Relaxed surfaces of PdAu2 (Immm)

Miller indices refer to the conventional cell with roughly a = 2.9 Å, b = 8.6 Å, c = 4.0 Å. A slab's termination, or an adsorbate's site, needn't be the most stable one. Unless it was free, the lattice is the bulk crystal's, which may come from another functional.

A (101) slab (14 Au and 7 Pd atoms), relaxed in r2SCAN:
21
Lattice="4.9357 0 0 -2.4678 4.2922 0 0 0 28.3761" pbc="T T F"
Au 2.589 1.419 7.105
Au 0.121 2.873 7.105
Pd 0.109 0 7.179
Pd 3.29 0 9.483
Au 0.826 1.418 9.492
Au -1.642 2.874 9.492
Pd 1.539 0 11.84
Au 4.005 1.414 11.838
Au 1.537 2.878 11.838
Pd 4.734 0 14.188
Au 2.266 1.416 14.188
Au -0.201 2.876 14.188
Pd 2.993 0 16.537
Au 0.528 1.414 16.538
Au 2.996 2.878 16.538
Pd 1.243 0 18.893
Au 3.707 1.418 18.884
Au 1.239 2.874 18.884
Pd 4.423 0 21.197
Au 1.944 1.419 21.271
Au -0.524 2.873 21.271

A (031) slab (14 Au and 7 Pd atoms), relaxed in r2SCAN:
21
Lattice="2.9072 0 0 1.4536 7.3633 0 0 0 28.2546" pbc="T T F"
Au 2.907 1.697 7.095
Au 2.907 6.572 7.119
Pd 1.454 4.128 7.207
Pd 2.907 0.004 9.46
Au 1.454 2.447 9.488
Au 2.907 4.928 9.479
Au 1.454 0.796 11.779
Pd 2.907 3.241 11.81
Au 1.454 5.691 11.818
Au 2.907 1.561 14.134
Au 1.454 4.039 14.12
Pd 2.907 6.482 14.127
Pd 1.454 2.359 16.445
Au 1.454 7.272 16.437
Au 2.907 4.805 16.476
Au 1.454 0.673 18.776
Au 2.907 3.153 18.767
Pd 1.454 5.596 18.795
Pd 2.907 1.472 21.047
Au 2.907 6.391 21.135
Au 1.454 3.903 21.159

A (010) slab (8 Au and 4 Pd atoms), relaxed in r2SCAN:
12
Lattice="2.9072 0 0 0 3.9886 0 0 0 29.9879" pbc="T T F"
Au 0 0 7.171
Pd 1.454 1.994 8.502
Au 0 0 9.97
Au 1.454 1.994 11.427
Pd 0 0 12.841
Au 1.454 1.994 14.265
Au 0 0 15.723
Pd 1.454 1.994 17.147
Au 0 0 18.561
Au 1.454 1.994 20.018
Pd 0 0 21.486
Au 1.454 1.994 22.817

A (051) slab (20 Au and 10 Pd atoms), relaxed in r2SCAN:
30
Lattice="2.9072 0 0 1.4536 10.856 0 0 0 29.4965" pbc="T T F"
Au 2.907 2.184 7.218
Pd 2.907 10.694 7.762
Au 1.454 8.343 8.115
Au 2.907 5.956 8.597
Pd 1.454 3.618 9.144
Au 2.907 1.187 9.811
Au 2.907 9.59 10.32
Pd 1.454 7.185 10.766
Au 2.907 4.808 11.262
Au 1.454 2.432 11.896
Pd 2.907 0.015 12.406
Au 2.907 8.448 12.878
Au 1.454 6.039 13.421
Pd 2.907 3.681 13.979
Au 1.454 1.284 14.49
Au 1.454 9.707 15.007
Pd 2.907 7.31 15.518
Au 1.454 4.952 16.075
Au 2.907 2.543 16.618
Pd 1.454 0.119 17.091
Au 1.454 8.559 17.6
Au 2.907 6.183 18.234
Pd 1.454 3.806 18.73
Au 2.907 1.401 19.176
Au 2.907 9.804 19.685
Pd 1.454 7.373 20.352
Au 2.907 5.035 20.899
Au 1.454 2.648 21.382
Pd 2.907 0.297 21.735
Au 2.907 8.807 22.279
